Relaxed structures from a DFT study of B on Ga's site next to B on Ga's site in GaN (P63mc)

They can include metastable forms, forms that only their symmetry keeps from distorting, and reference structures, such as a clean host or a free molecule. Many lattices were held, and may come from another functional. Learned potentials proposed many of the starting structures, and made any amorphous part.

A supercell with the defect (2 B, 76 Ga and 78 N atoms, charge +1, net moment 1 μB), relaxed in HSE06:
156
Lattice="11.1438 -2.7574 5.1846 -1.592 -8.2721 10.3692 6.3679 -5.5148 -10.3692" pbc="T T T"
N 7.957 -6.426 -8.431
Ga 6.372 -7.355 -7.768
N 4.786 -4.589 -5.862
N 6.369 -7.369 -5.814
N 9.553 -7.353 -5.828
N 12.76 -7.342 -5.823
Ga 6.362 -9.212 -5.15
Ga 9.544 -9.195 -5.174
Ga 4.781 -6.436 -5.194
Ga 7.955 -6.411 -5.23
Ga 11.139 -6.42 -5.202
N 7.945 -6.435 -3.257
N 6.372 -3.676 -3.253
N 6.357 -9.248 -3.162
N 9.53 -9.209 -3.209
N 12.735 -9.189 -3.226
N 15.924 -9.185 -3.215
N 4.786 -6.45 -3.235
N 11.128 -6.434 -3.242
N 3.197 -3.688 -3.243
Ga 11.143 -10.111 -2.592
Ga 14.324 -10.111 -2.584
Ga 6.37 -7.388 -2.59
Ga 9.534 -7.362 -2.604
Ga 12.714 -7.352 -2.589
Ga 15.901 -7.347 -2.628
Ga 4.787 -4.61 -2.602
Ga 7.952 -4.603 -2.593
Ga 4.759 -10.182 -2.536
Ga 7.968 -10.178 -2.545
N 6.892 -12.858 -0.63
N 9.374 -12.745 -0.56
N 7.971 -10.405 -0.555
N 11.146 -10.11 -0.642
N 14.327 -10.118 -0.628
N 6.366 -7.494 -0.628
N 3.198 -7.385 -0.64
N 9.523 -7.406 -0.642
N 12.728 -7.354 -0.637
N 4.796 -4.634 -0.644
N 7.949 -4.62 -0.632
N 11.126 -4.605 -0.63
N 3.218 -1.866 -0.649
N 4.696 -10.395 -0.51
Ga 14.319 -11.96 0.014
B 8.05 -11.947 -0.007
Ga 11.104 -11.93 0.003
Ga 6.368 -9.381 0.027
Ga 9.527 -9.262 -0.003
Ga 12.734 -9.193 0.001
Ga 4.802 -6.482 0
Ga 7.94 -6.48 0.002
Ga 11.122 -6.455 -0.001
Ga 14.328 -6.436 -0.014
Ga 3.207 -3.702 -0.002
Ga 6.362 -3.674 0.002
Ga 9.54 -3.679 0.02
Ga 1.671 -0.916 0.007
B 4.331 -11.702 0.172
N 4.675 -11.896 1.649
N 7.968 -11.942 1.654
N 9.558 -14.706 1.947
N 11.138 -11.944 1.949
N 9.554 -9.189 1.945
N 14.341 -11.978 1.985
N 3.158 -9.181 1.956
N 6.363 -9.209 1.955
N 12.744 -9.198 1.957
N 1.589 -6.43 1.951
N 4.784 -6.439 1.951
N 7.96 -6.426 1.957
N 11.146 -6.425 1.957
N 3.189 -3.677 1.953
N 6.372 -3.673 1.958
N 9.562 -3.641 1.997
Ga 6.365 -12.821 2.395
Ga 9.518 -12.854 2.516
Ga 7.97 -10.143 2.52
Ga 12.719 -12.865 2.593
Ga 4.754 -10.097 2.553
Ga 11.145 -10.105 2.589
Ga 14.337 -10.122 2.587
Ga 6.374 -7.357 2.59
Ga 12.742 -7.354 2.585
Ga 3.184 -7.341 2.589
Ga 9.553 -7.349 2.588
Ga 1.589 -4.588 2.589
Ga 4.781 -4.598 2.597
Ga 7.969 -4.583 2.601
Ga 11.158 -4.583 2.594
Ga 3.191 -1.838 2.59
Ga 6.377 -1.835 2.588
N 6.349 -12.838 4.402
N 9.519 -12.858 4.488
N 12.702 -12.854 4.547
N 4.77 -10.113 4.505
N 7.964 -10.118 4.488
N 11.141 -10.099 4.541
N 3.197 -7.351 4.536
N 12.745 -7.351 4.542
N 6.385 -7.335 4.546
N 9.564 -7.326 4.542
N 1.586 -4.591 4.544
N 1.587 -10.105 4.554
N 4.785 -4.59 4.557
N 8.013 -4.53 4.561
N 11.191 -4.528 4.551
N 14.525 -15.432 4.678
Ga 7.934 -11.946 5.144
Ga 12.711 -14.663 5.209
Ga 14.278 -11.955 5.204
Ga 4.782 -11.944 5.157
Ga 11.101 -11.936 5.168
Ga 3.185 -9.182 5.184
Ga 6.376 -9.19 5.151
Ga 9.545 -9.178 5.164
Ga 12.739 -9.192 5.181
Ga 1.599 -6.436 5.152
Ga 4.78 -6.434 5.195
Ga 7.979 -6.401 5.187
Ga 11.161 -6.408 5.181
Ga 6.38 -3.667 5.192
Ga 9.619 -3.606 5.22
N 12.712 -14.695 7.147
N 7.941 -11.955 7.108
N 11.118 -11.95 7.127
N 6.37 -9.193 7.115
N 9.541 -9.188 7.124
N 1.618 -6.439 7.085
N 7.959 -6.428 7.144
N 11.142 -6.425 7.134
N 3.193 -9.175 7.151
N 4.769 -6.441 7.159
Ga 9.529 -12.869 7.775
Ga 12.708 -12.854 7.788
Ga 1.611 -10.124 7.766
Ga 4.783 -10.107 7.771
Ga 7.954 -10.115 7.766
Ga 11.132 -10.109 7.762
Ga 6.366 -7.358 7.776
Ga 9.551 -7.352 7.778
Ga 0.077 -7.338 7.78
Ga 3.162 -7.332 7.808
N 4.764 -10.084 9.735
N 7.956 -10.117 9.732
N 11.143 -10.119 9.719
N 6.333 -7.356 9.742
N 9.544 -7.364 9.744
Ga 11.135 -11.95 10.376
Ga 6.372 -9.195 10.384
Ga 9.56 -9.207 10.371
Ga 3.161 -9.149 10.368
N 11.163 -11.938 12.343
N 9.604 -9.225 12.346
N 6.4 -9.197 12.355
Ga 8.013 -10.073 13.017
